Relaxed surfaces of NdIr2 (Fd-3m)

Miller indices refer to the conventional cell with roughly a = 7.6 Å. A slab's termination, or an adsorbate's site, needn't be the most stable one. Unless it was free, the lattice is the bulk crystal's, which may come from another functional.

A (111) slab (16 Ir and 8 Nd atoms), relaxed in r2SCAN:
24
Lattice="5.408 0 0 0 9.367 0 0 0 24.3513" pbc="T T F"
Ir 4.056 2.306 7.936
Nd 1.352 3.715 8.294
Nd 4.056 8.68 8.421
Ir 4.056 3.947 9.926
Ir 0.004 1.543 10.042
Ir 2.7 1.543 10.042
Ir 0.022 6.263 9.971
Ir 2.682 6.263 9.971
Ir 1.352 8.57 10.021
Nd 1.352 3.896 11.625
Nd 4.056 8.596 11.682
Ir 4.056 5.515 12.13
Ir 1.352 0.729 12.221
Nd 4.056 2.349 12.727
Nd 1.352 7.016 12.67
Ir 2.708 4.702 14.309
Ir 5.404 4.702 14.309
Ir 4.056 7.042 14.33
Ir 1.352 2.297 14.426
Ir 2.726 9.349 14.381
Ir 5.386 9.349 14.381
Nd 1.352 6.932 15.931
Nd 4.056 2.53 16.057
Ir 1.352 3.939 16.415

A (111) slab with O added as an adsorbate (32 Ir, 16 Nd and 1 O atoms), relaxed in r2SCAN with the first 26 atoms held:
49
Lattice="5.408 9.367 0 -5.408 9.367 0 0 0 24.3513" pbc="T T F"
Ir -1.352 11.673 6.686
Ir 4.056 11.673 6.686
Nd 1.352 3.715 7.044
Nd 1.352 13.082 7.044
Nd -1.352 8.68 7.171
Nd 4.056 8.68 7.171
Ir -1.352 3.947 8.676
Ir -2.726 6.263 8.721
Ir 0.022 6.263 8.721
Ir 2.682 6.263 8.721
Ir -1.352 13.314 8.676
Ir 0.022 15.63 8.721
Ir 0.004 1.543 8.792
Ir -4.056 8.57 8.771
Ir 1.352 8.57 8.771
Ir -2.708 10.91 8.792
Ir 0.004 10.91 8.792
Ir 2.7 10.91 8.792
Nd 1.352 3.896 10.375
Nd -1.352 8.596 10.432
Nd 4.056 8.596 10.432
Nd 1.352 13.263 10.375
Ir -1.352 5.515 10.88
Ir -1.352 14.882 10.88
Ir -4.056 10.096 10.971
Ir 1.352 10.096 10.971
Nd 1.351 7.001 11.424
Nd 1.351 16.379 11.42
Nd -1.342 2.359 11.475
Nd -1.351 11.717 11.534
Ir -2.678 4.689 13.062
Ir -1.329 7.042 13.087
Ir 4.046 7.034 13.078
Ir 0.001 9.332 13.126
Ir 2.73 9.338 13.123
Ir -2.67 9.367 13.13
Ir 5.389 9.352 13.135
Ir -0.018 14.05 13.089
Ir -2.686 14.07 13.096
Ir -0.041 4.717 13.154
Ir -4.082 11.654 13.176
Ir 1.401 11.671 13.151
Nd 1.341 6.888 14.697
Nd 1.359 16.335 14.665
Nd -1.31 2.52 14.82
Nd -1.249 11.811 14.999
Ir 1.532 3.822 15.165
Ir 1.389 13.323 15.159
O -2.795 12.592 16.556

A (111) slab with O added as an adsorbate (32 Ir, 16 Nd and 1 O atoms), relaxed in r2SCAN with the first 26 atoms held:
49
Lattice="5.408 9.367 0 -5.408 9.367 0 0 0 24.3513" pbc="T T F"
Ir -1.352 11.673 6.686
Ir 4.056 11.673 6.686
Nd 1.352 3.715 7.044
Nd 1.352 13.082 7.044
Nd -1.352 8.68 7.171
Nd 4.056 8.68 7.171
Ir -1.352 3.947 8.676
Ir -2.726 6.263 8.721
Ir 0.022 6.263 8.721
Ir 2.682 6.263 8.721
Ir -1.352 13.314 8.676
Ir 0.022 15.63 8.721
Ir 0.004 1.543 8.792
Ir -4.056 8.57 8.771
Ir 1.352 8.57 8.771
Ir -2.708 10.91 8.792
Ir 0.004 10.91 8.792
Ir 2.7 10.91 8.792
Nd 1.352 3.896 10.375
Nd -1.352 8.596 10.432
Nd 4.056 8.596 10.432
Nd 1.352 13.263 10.375
Ir -1.352 5.515 10.88
Ir -1.352 14.882 10.88
Ir -4.056 10.096 10.971
Ir 1.352 10.096 10.971
Nd 1.352 6.997 11.424
Nd 1.352 16.382 11.422
Nd -1.337 2.36 11.48
Nd -1.367 11.727 11.48
Ir -2.678 4.692 13.075
Ir -0.034 4.703 13.139
Ir -1.326 7.042 13.079
Ir 4.03 7.042 13.079
Ir -2.674 9.367 13.138
Ir -0.018 9.353 13.129
Ir 2.722 9.353 13.129
Ir 5.378 9.367 13.138
Ir 1.352 11.683 13.137
Ir -2.67 14.07 13.139
Ir -0.026 14.059 13.075
Ir -4.056 11.644 13.216
Nd 1.352 6.971 14.688
Nd 1.352 16.334 14.667
Nd -1.403 2.468 14.821
Nd -1.301 11.835 14.821
Ir 1.352 3.912 15.176
Ir 1.352 13.326 15.158
O 1.352 3.85 16.942

A (111) slab with O2H added as an adsorbate (1 H, 32 Ir, 16 Nd and 2 O atoms), relaxed in r2SCAN with the first 26 atoms held:
51
Lattice="5.408 9.367 0 -5.408 9.367 0 0 0 24.3513" pbc="T T F"
Ir -1.352 11.673 6.686
Ir 4.056 11.673 6.686
Nd 1.352 3.715 7.044
Nd 1.352 13.082 7.044
Nd -1.352 8.68 7.171
Nd 4.056 8.68 7.171
Ir -1.352 3.947 8.676
Ir -2.726 6.263 8.721
Ir 0.022 6.263 8.721
Ir 2.682 6.263 8.721
Ir -1.352 13.314 8.676
Ir 0.022 15.63 8.721
Ir 0.004 1.543 8.792
Ir -4.056 8.57 8.771
Ir 1.352 8.57 8.771
Ir -2.708 10.91 8.792
Ir 0.004 10.91 8.792
Ir 2.7 10.91 8.792
Nd 1.352 3.896 10.375
Nd -1.352 8.596 10.432
Nd 4.056 8.596 10.432
Nd 1.352 13.263 10.375
Ir -1.352 5.515 10.88
Ir -1.352 14.882 10.88
Ir -4.056 10.096 10.971
Ir 1.352 10.096 10.971
Nd -1.35 2.379 11.472
Nd 1.312 7.022 11.486
Nd -1.357 11.697 11.466
Nd -4.022 7.025 11.606
Ir 4.015 7.07 12.996
Ir -0.013 14.022 13.014
Ir -2.699 4.747 13.147
Ir 0 4.715 13.092
Ir 2.703 4.7 13.057
Ir -1.325 7.058 13.063
Ir -2.665 9.364 13.118
Ir 2.734 9.374 13.11
Ir 5.397 9.378 13.133
Ir 0.011 9.352 13.16
Ir -4.046 11.669 13.188
Ir 1.342 11.684 13.152
Nd -1.339 2.514 14.782
Nd -1.333 11.827 14.821
Nd 1.7 6.938 14.893
Nd 0.398 16.057 15.112
Ir 1.441 3.872 15.18
Ir 1.296 13.316 15.18
O 3.685 6.961 16.215
H 2.932 5.202 16.696
O 2.817 6.125 17.065

A (111) slab with O2H added as an adsorbate (1 H, 32 Ir, 16 Nd and 2 O atoms), relaxed in r2SCAN with the first 26 atoms held:
51
Lattice="5.408 9.367 0 -5.408 9.367 0 0 0 24.3513" pbc="T T F"
Ir -1.352 11.673 6.686
Ir 4.056 11.673 6.686
Nd 1.352 3.715 7.044
Nd 1.352 13.082 7.044
Nd -1.352 8.68 7.171
Nd 4.056 8.68 7.171
Ir -1.352 3.947 8.676
Ir -2.726 6.263 8.721
Ir 0.022 6.263 8.721
Ir 2.682 6.263 8.721
Ir -1.352 13.314 8.676
Ir 0.022 15.63 8.721
Ir 0.004 1.543 8.792
Ir -4.056 8.57 8.771
Ir 1.352 8.57 8.771
Ir -2.708 10.91 8.792
Ir 0.004 10.91 8.792
Ir 2.7 10.91 8.792
Nd 1.352 3.896 10.375
Nd -1.352 8.596 10.432
Nd 4.056 8.596 10.432
Nd 1.352 13.263 10.375
Ir -1.352 5.515 10.88
Ir -1.352 14.882 10.88
Ir -4.056 10.096 10.971
Ir 1.352 10.096 10.971
Nd -1.352 2.34 11.465
Nd 1.379 7.017 11.514
Nd -1.356 11.748 11.476
Nd 1.322 16.385 11.461
Ir -2.696 4.686 13.045
Ir -0.006 4.684 13.049
Ir -1.371 7.054 13.028
Ir 2.711 4.729 13.113
Ir 4.064 7.058 13.068
Ir 2.718 9.349 13.134
Ir -2.683 9.37 13.116
Ir -0.029 9.378 13.109
Ir 5.394 9.354 13.142
Ir 0.005 14.106 13.109
Ir -4.061 11.672 13.179
Ir 1.352 11.677 13.17
Nd -1.363 2.438 14.799
Nd -3.738 6.953 14.799
Nd -1.333 11.885 14.803
Nd 0.863 6.949 14.922
Ir 1.318 3.899 15.165
Ir 1.415 13.282 15.176
H -1.856 5.57 16.563
O -2.015 6.532 16.606
O -0.672 7.105 16.576

A (111) slab (32 Ir and 16 Nd atoms), relaxed in r2SCAN with the first 26 atoms held:
48
Lattice="5.408 9.367 0 -5.408 9.367 0 0 0 24.3513" pbc="T T F"
Ir -1.352 11.673 6.686
Ir 4.056 11.673 6.686
Nd 1.352 3.715 7.044
Nd 1.352 13.082 7.044
Nd -1.352 8.68 7.171
Nd 4.056 8.68 7.171
Ir -1.352 3.947 8.676
Ir -2.726 6.263 8.721
Ir 0.022 6.263 8.721
Ir 2.682 6.263 8.721
Ir -1.352 13.314 8.676
Ir 0.022 15.63 8.721
Ir 0.004 1.543 8.792
Ir -4.056 8.57 8.771
Ir 1.352 8.57 8.771
Ir -2.708 10.91 8.792
Ir 0.004 10.91 8.792
Ir 2.7 10.91 8.792
Nd 1.352 3.896 10.375
Nd -1.352 8.596 10.432
Nd 4.056 8.596 10.432
Nd 1.352 13.263 10.375
Ir -1.352 5.515 10.88
Ir -1.352 14.882 10.88
Ir -4.056 10.096 10.971
Ir 1.352 10.096 10.971
Nd 1.352 7.016 11.42
Nd 1.353 16.384 11.421
Nd -1.353 2.35 11.477
Nd -1.353 11.716 11.477
Ir -2.7 4.701 13.061
Ir -0.005 4.703 13.06
Ir 2.706 4.703 13.057
Ir -1.354 7.04 13.079
Ir 4.056 7.04 13.085
Ir -0.026 9.349 13.129
Ir 2.725 9.349 13.127
Ir 5.382 9.349 13.126
Ir -2.684 9.35 13.131
Ir -0.004 14.068 13.055
Ir -4.056 11.665 13.176
Ir 1.35 11.663 13.178
Nd 1.345 6.932 14.682
Nd 1.338 16.292 14.681
Nd -1.353 2.53 14.808
Nd -1.353 11.902 14.809
Ir 1.354 3.941 15.167
Ir 1.353 13.303 15.167

A (311) slab (32 Ir and 16 Nd atoms), relaxed in r2SCAN:
48
Lattice="9.367 0 0 3.1223 10.3556 0 0 0 24.744" pbc="T T F"
Ir 5.457 5.418 8.121
Nd 8.689 1.692 8.519
Nd 10.326 6.674 8.536
Ir 9.355 9.913 8.941
Nd 5.286 2.558 9
Ir 7.689 4.731 8.966
Nd 6.918 7.885 9.014
Ir 2.298 2.054 9.133
Ir 3.128 4.724 9.098
Ir 3.902 7.292 9.094
Ir 4.655 9.969 9.132
Ir 10.101 3.979 9.939
Ir 11.649 9.217 9.947
Nd 3.929 0.234 10.975
Nd 5.489 5.4 10.992
Ir 7.77 3.265 11.133
Ir 8.581 5.919 11.113
Ir 7.044 0.708 11.178
Ir 9.406 8.448 11.161
Ir 3.131 3.292 11.31
Ir 4.699 8.469 11.296
Nd 0.779 1.179 11.552
Nd 2.385 6.34 11.57
Ir 7.032 7.766 12.339
Ir 5.457 2.59 12.405
Nd 10.104 4.015 13.174
Nd 11.71 9.177 13.192
Ir 7.79 1.886 13.448
Ir 9.358 7.063 13.434
Ir 3.083 1.908 13.583
Ir 3.908 4.437 13.631
Ir 4.719 7.091 13.611
Ir 5.446 9.647 13.566
Nd 7.001 4.956 13.752
Nd 8.561 10.122 13.769
Ir 0.841 1.138 14.797
Ir 2.389 6.376 14.805
Ir 7.834 0.387 15.612
Ir 8.587 3.063 15.65
Ir 9.362 5.631 15.646
Ir 10.191 8.301 15.611
Nd 5.571 2.471 15.73
Nd 7.203 7.798 15.744
Ir 3.134 0.443 15.803
Ir 4.801 5.625 15.778
Nd 2.164 3.682 16.208
Nd 3.8 8.664 16.225
Ir 7.032 4.937 16.623

A (311) slab with O added as an adsorbate (32 Ir, 16 Nd and 1 O atoms), relaxed in r2SCAN with the first 25 atoms held:
49
Lattice="9.367 0 0 3.1223 10.3556 0 0 0 24.744" pbc="T T F"
Ir 5.457 5.418 6.871
Nd 8.689 1.692 7.269
Nd 10.326 6.674 7.286
Ir 7.689 4.731 7.716
Ir 9.355 9.913 7.691
Nd 5.286 2.558 7.75
Ir 3.128 4.724 7.848
Ir 3.902 7.292 7.844
Nd 6.918 7.885 7.764
Ir 2.298 2.054 7.883
Ir 4.655 9.969 7.882
Ir 10.101 3.979 8.689
Ir 11.649 9.217 8.697
Nd 3.929 0.234 9.725
Nd 5.489 5.4 9.742
Ir 7.044 0.708 9.928
Ir 7.77 3.265 9.883
Ir 8.581 5.919 9.863
Ir 9.406 8.448 9.911
Ir 4.699 8.469 10.046
Ir 3.131 3.292 10.06
Nd 0.779 1.179 10.302
Nd 2.385 6.34 10.32
Ir 7.032 7.766 11.089
Ir 5.457 2.59 11.155
Nd 10.115 4 11.911
Nd 11.723 9.165 11.969
Ir 7.781 1.877 12.189
Ir 9.381 7.036 12.179
Ir 5.443 9.646 12.329
Ir 3.172 1.95 12.431
Ir 3.909 4.442 12.37
Ir 4.73 7.122 12.405
Nd 7.008 4.985 12.514
Nd 8.527 10.059 12.539
Ir 0.815 1.155 13.517
Ir 2.388 6.361 13.545
Ir 7.828 0.35 14.344
Ir 8.585 3.044 14.379
Ir 9.388 5.574 14.386
Ir 10.169 8.274 14.366
Nd 5.566 2.434 14.455
Ir 4.804 5.577 14.517
Ir 3.007 0.42 14.586
Nd 7.244 7.729 14.773
Nd 2.188 3.653 14.955
Nd 3.84 8.606 15.102
Ir 7.027 4.866 15.391
O 5.941 9.241 15.861

A (311) slab with O added as an adsorbate (32 Ir, 16 Nd and 1 O atoms), relaxed in r2SCAN with the first 25 atoms held:
49
Lattice="9.367 0 0 3.1223 10.3556 0 0 0 24.744" pbc="T T F"
Ir 5.457 5.418 6.871
Nd 8.689 1.692 7.269
Nd 10.326 6.674 7.286
Ir 7.689 4.731 7.716
Ir 9.355 9.913 7.691
Nd 5.286 2.558 7.75
Ir 3.128 4.724 7.848
Ir 3.902 7.292 7.844
Nd 6.918 7.885 7.764
Ir 2.298 2.054 7.883
Ir 4.655 9.969 7.882
Ir 10.101 3.979 8.689
Ir 11.649 9.217 8.697
Nd 3.929 0.234 9.725
Nd 5.489 5.4 9.742
Ir 7.044 0.708 9.928
Ir 7.77 3.265 9.883
Ir 8.581 5.919 9.863
Ir 9.406 8.448 9.911
Ir 4.699 8.469 10.046
Ir 3.131 3.292 10.06
Nd 0.779 1.179 10.302
Nd 2.385 6.34 10.32
Ir 7.032 7.766 11.089
Ir 5.457 2.59 11.155
Nd 10.09 3.994 11.911
Nd 11.701 9.175 11.966
Ir 7.752 1.876 12.205
Ir 9.395 7.047 12.198
Ir 4.682 7.096 12.329
Ir 5.404 9.655 12.291
Ir 3.158 1.931 12.412
Ir 3.906 4.423 12.369
Nd 7.005 5.125 12.584
Nd 8.45 9.934 12.654
Ir 0.825 1.146 13.541
Ir 2.414 6.318 13.574
Ir 7.873 0.34 14.357
Nd 5.572 2.449 14.4
Ir 8.576 3.06 14.403
Ir 9.403 5.565 14.373
Ir 10.237 8.271 14.398
Ir 4.82 5.536 14.521
Ir 3.083 0.361 14.56
Nd 2.195 3.571 14.945
Nd 4.096 8.524 14.978
Ir 7.052 4.912 15.434
Nd 7.816 7.676 15.78
O 6.152 9.178 15.867

A (311) slab with O2H added as an adsorbate (1 H, 32 Ir, 16 Nd and 2 O atoms), relaxed in r2SCAN with the first 25 atoms held:
51
Lattice="9.367 0 0 3.1223 10.3556 0 0 0 24.744" pbc="T T F"
Ir 5.457 5.418 6.871
Nd 8.689 1.692 7.269
Nd 10.326 6.674 7.286
Ir 7.689 4.731 7.716
Ir 9.355 9.913 7.691
Nd 5.286 2.558 7.75
Ir 3.128 4.724 7.848
Ir 3.902 7.292 7.844
Nd 6.918 7.885 7.764
Ir 2.298 2.054 7.883
Ir 4.655 9.969 7.882
Ir 10.101 3.979 8.689
Ir 11.649 9.217 8.697
Nd 3.929 0.234 9.725
Nd 5.489 5.4 9.742
Ir 7.044 0.708 9.928
Ir 7.77 3.265 9.883
Ir 8.581 5.919 9.863
Ir 9.406 8.448 9.911
Ir 4.699 8.469 10.046
Ir 3.131 3.292 10.06
Nd 0.779 1.179 10.302
Nd 2.385 6.34 10.32
Ir 7.032 7.766 11.089
Ir 5.457 2.59 11.155
Nd 10.104 4.014 11.919
Nd 11.719 9.169 11.97
Ir 7.797 1.888 12.194
Ir 9.375 7.049 12.175
Ir 3.103 1.918 12.338
Ir 3.904 4.422 12.362
Ir 4.715 7.106 12.4
Ir 5.434 9.625 12.36
Nd 7.002 4.987 12.516
Nd 8.545 10.093 12.525
Ir 0.826 1.142 13.525
Ir 2.382 6.367 13.559
Ir 7.813 0.378 14.356
Ir 8.603 3.071 14.398
Ir 9.351 5.63 14.392
Ir 10.162 8.294 14.368
Ir 3.172 0.571 14.52
Nd 5.594 2.452 14.494
Ir 4.785 5.553 14.5
Nd 7.214 7.815 14.723
Nd 2.166 3.672 14.971
Nd 3.784 8.643 15.11
Ir 7.013 4.916 15.382
O 5.726 8.514 16.426
H 5.104 6.674 16.743
O 4.814 7.56 17.108

A (311) slab with O2H added as an adsorbate (1 H, 32 Ir, 16 Nd and 2 O atoms), relaxed in r2SCAN with the first 25 atoms held:
51
Lattice="9.367 0 0 3.1223 10.3556 0 0 0 24.744" pbc="T T F"
Ir 5.457 5.418 6.871
Nd 8.689 1.692 7.269
Nd 10.326 6.674 7.286
Ir 7.689 4.731 7.716
Ir 9.355 9.913 7.691
Nd 5.286 2.558 7.75
Ir 3.128 4.724 7.848
Ir 3.902 7.292 7.844
Nd 6.918 7.885 7.764
Ir 2.298 2.054 7.883
Ir 4.655 9.969 7.882
Ir 10.101 3.979 8.689
Ir 11.649 9.217 8.697
Nd 3.929 0.234 9.725
Nd 5.489 5.4 9.742
Ir 7.044 0.708 9.928
Ir 7.77 3.265 9.883
Ir 8.581 5.919 9.863
Ir 9.406 8.448 9.911
Ir 4.699 8.469 10.046
Ir 3.131 3.292 10.06
Nd 0.779 1.179 10.302
Nd 2.385 6.34 10.32
Ir 7.032 7.766 11.089
Ir 5.457 2.59 11.155
Nd 11.711 9.171 11.941
Nd 10.132 4.009 11.981
Ir 7.8 1.882 12.188
Ir 9.359 7.066 12.18
Ir 4.735 7.109 12.345
Ir 5.452 9.644 12.313
Ir 3.092 1.917 12.357
Ir 3.909 4.435 12.409
Nd 6.997 4.939 12.507
Nd 8.565 10.139 12.523
Ir 0.812 1.144 13.51
Ir 2.393 6.364 13.572
Ir 7.814 0.393 14.365
Ir 8.516 3.059 14.404
Ir 9.349 5.64 14.389
Ir 10.199 8.301 14.36
Ir 3.099 0.345 14.532
Ir 4.817 5.718 14.499
Nd 7.217 7.807 14.515
Nd 5.53 2.462 14.604
Nd 3.783 8.674 15.001
Nd 2.108 3.568 15.114
Ir 7.018 4.974 15.382
O 4.24 3.315 16.585
H 4.532 4.221 16.822
O 2.91 3.146 17.186
